Relaxed structures from a DFT study of a stack of amorphous SiO2 between Ru(0001) electrodes with 1.1 more O per nm²

They can include metastable forms and reference structures, such as a clean host or a free molecule. Learned potentials proposed many of the starting structures, and made any amorphous part.

A periodic cell (O74Ru75Si36), relaxed in r2SCAN:
185
Lattice="9.7515 0 0 0.3751 9.7442 0 0.5397 -0.2174 29.5115" pbc="T T T"
Ru 9.445 0.494 0.04
Ru 7.555 2.505 0.025
Ru 3.08 3.814 0.009
Ru 5.702 4.443 0.028
Ru 1.24 5.751 0.028
Ru 3.776 6.335 0.001
Ru 6.455 7.002 0.04
Ru 9.082 7.688 0.047
Ru 4.579 8.922 0.035
Ru 1.941 8.367 0.075
Ru 7.205 9.606 0.051
Ru 3.81 0.757 2.05
Ru 6.436 1.412 2.043
Ru 1.939 2.71 2.034
Ru 4.563 3.347 2.047
Ru 1.186 0.121 2.087
Ru 9.073 2.049 2.073
Ru 7.189 4.005 2.066
Ru 9.817 4.645 2.072
Ru 2.695 5.295 2.095
Ru 5.322 5.951 2.061
Ru 7.933 6.603 2.074
Ru 0.782 7.229 2.111
Ru 3.458 7.888 2.099
Ru 6.079 8.544 2.09
Ru 8.704 9.196 2.087
Ru 9.447 0.551 4.218
Ru 2.336 1.202 4.212
Ru 4.955 1.839 4.205
Ru 7.571 2.486 4.221
Ru 0.452 3.139 4.225
Ru 3.076 3.781 4.217
Ru 5.701 4.435 4.219
Ru 8.332 5.086 4.216
Ru 1.199 5.726 4.22
Ru 3.836 6.384 4.221
Ru 6.45 7.029 4.234
Ru 9.079 7.684 4.237
Ru 1.948 8.333 4.217
Ru 4.579 8.993 4.216
Ru 7.198 9.641 4.225
Ru 1.202 0.105 6.353
Ru 3.825 0.756 6.361
Ru 6.446 1.407 6.388
Ru 9.078 2.056 6.361
Ru 1.946 2.704 6.363
Ru 4.577 3.351 6.373
Ru 7.198 4.005 6.361
Ru 9.821 4.652 6.368
Ru 2.701 5.304 6.377
Ru 5.315 5.948 6.366
Ru 7.957 6.582 6.354
Ru 0.843 7.253 6.353
Ru 3.448 7.906 6.362
Ru 6.064 8.552 6.361
Ru 8.71 9.208 6.354
Ru 9.469 0.572 8.408
Ru 2.328 1.2 8.422
Ru 4.945 1.854 8.418
Ru 7.566 2.467 8.415
Ru 0.481 3.127 8.418
Ru 3.066 3.789 8.419
Ru 5.673 4.408 8.42
Ru 8.311 5.056 8.443
Ru 1.249 5.737 8.419
Ru 3.813 6.394 8.42
Ru 6.484 7.08 8.417
Ru 9.057 7.721 8.395
Ru 1.965 8.348 8.419
Ru 4.537 8.984 8.42
Ru 7.215 9.653 8.423
O 7.795 7.805 10.074
O 8.101 5.173 10.416
Si 8.086 6.599 11.16
O 9.543 6.852 11.863
O 6.863 6.672 12.223
O 5.514 8.926 12.628
O 2.69 0.559 12.868
O 4.298 6.533 12.993
Si 5.699 7.353 13.085
O 1.826 5.629 13.152
Si 0.707 6.827 13.185
O 1.522 8.208 13.387
Si 4.204 0.217 13.455
O 4.955 1.589 13.889
Si 3.302 5.587 13.863
O 4.037 4.139 13.999
Si 2.388 9.359 14.065
O 9.416 6.773 14.427
O 6.179 7.307 14.616
O 0.413 2.727 14.73
O 7.964 4.45 14.748
O 3.9 9.026 14.658
Si 4.376 2.793 14.843
O 1.191 0.363 15.24
O 2.986 2.265 15.44
O 2.979 6.147 15.357
Si 8.688 5.8 15.457
Si 9.036 3.518 15.562
Si 1.458 1.903 15.68
O 5.396 3.019 16.086
O 9.767 4.854 16.233
Si 6.276 7.24 16.209
O 7.719 6.559 16.483
O 8.494 2.528 16.751
Si 3.455 6.537 16.836
O 6.279 8.731 16.808
O 5.082 6.359 16.874
O 1.191 2.309 17.237
O 3.124 8.085 17.201
Si 5.626 2.734 17.674
O 6.301 1.285 17.966
Si 9.54 2.589 18.035
O 2.682 5.682 17.992
Si 6.201 9.516 18.212
O 4.182 2.828 18.402
O 6.581 3.832 18.353
O 4.307 -0.128 18.743
O 9.195 4.02 18.737
Si 3.404 8.655 18.694
O 2.137 9.521 19.119
O 9.58 1.515 19.248
Si 7.72 4.448 19.298
O 7.4 6.028 19.317
O 7.044 8.701 19.314
Si 2.816 5.988 19.602
O 3.703 7.364 19.659
Si 3.638 3.066 19.899
Si 1.193 1.003 19.991
O 2.255 2.236 20.105
Si 7.547 7.414 20.129
O 3.433 4.641 20.214
O 9.114 7.631 20.384
O 1.541 6.335 20.518
O 7.704 3.849 20.807
O 4.8 2.658 20.967
O 0.837 0.379 21.421
Si 10.056 6.829 21.417
O 6.789 7.228 21.555
O 9.37 5.503 22.047
Si 8.485 4.155 22.182
O 3.602 1.029 22.475
Si 4.665 2.25 22.514
O 10.278 7.878 22.632
O 9.406 2.907 22.684
Si 1.285 9.306 22.805
Si 6.701 7.87 23.034
O 7.758 9.13 23.09
O 5.996 1.628 23.177
O 5.226 8.492 23.229
O 7.345 4.353 23.301
O 2.705 8.725 23.295
O 4.151 3.493 23.426
Si 4.051 9.536 23.513
O 0.543 0.7 23.917
Si 6.948 0.641 24.033
Si 9.515 2.112 24.107
O 6.941 6.758 24.191
O 8.065 1.623 24.627
Si 7.062 5.199 24.639
Si 4.199 4.123 24.919
O 3.788 0.523 24.954
O 3.255 5.41 25.084
O 10.111 3.124 25.23
O 6.278 -0.159 25.259
O 5.702 4.595 25.285
O 8.236 4.976 25.717
O 3.626 2.989 25.964
Si 9.635 4.338 26.24
O 0.938 5.576 26.208
Si 3.811 1.432 26.277
O 2.711 7.675 26.306
Si 2.48 6.049 26.364
Si 5.96 -0.192 26.828
O 5.262 1.306 27.076
O 2.719 0.613 27.197
O 5.046 8.567 27.226
Si 3.334 8.665 27.467
O 7.683 9.215 27.576
O 9.476 3.742 27.746
O 3.051 5.466 27.783
Ru 2.811 0.977 29.502
Ru 5.458 1.648 29.482
Ru 0.933 2.944 29.501
Ru 8.865 4.843 29.499
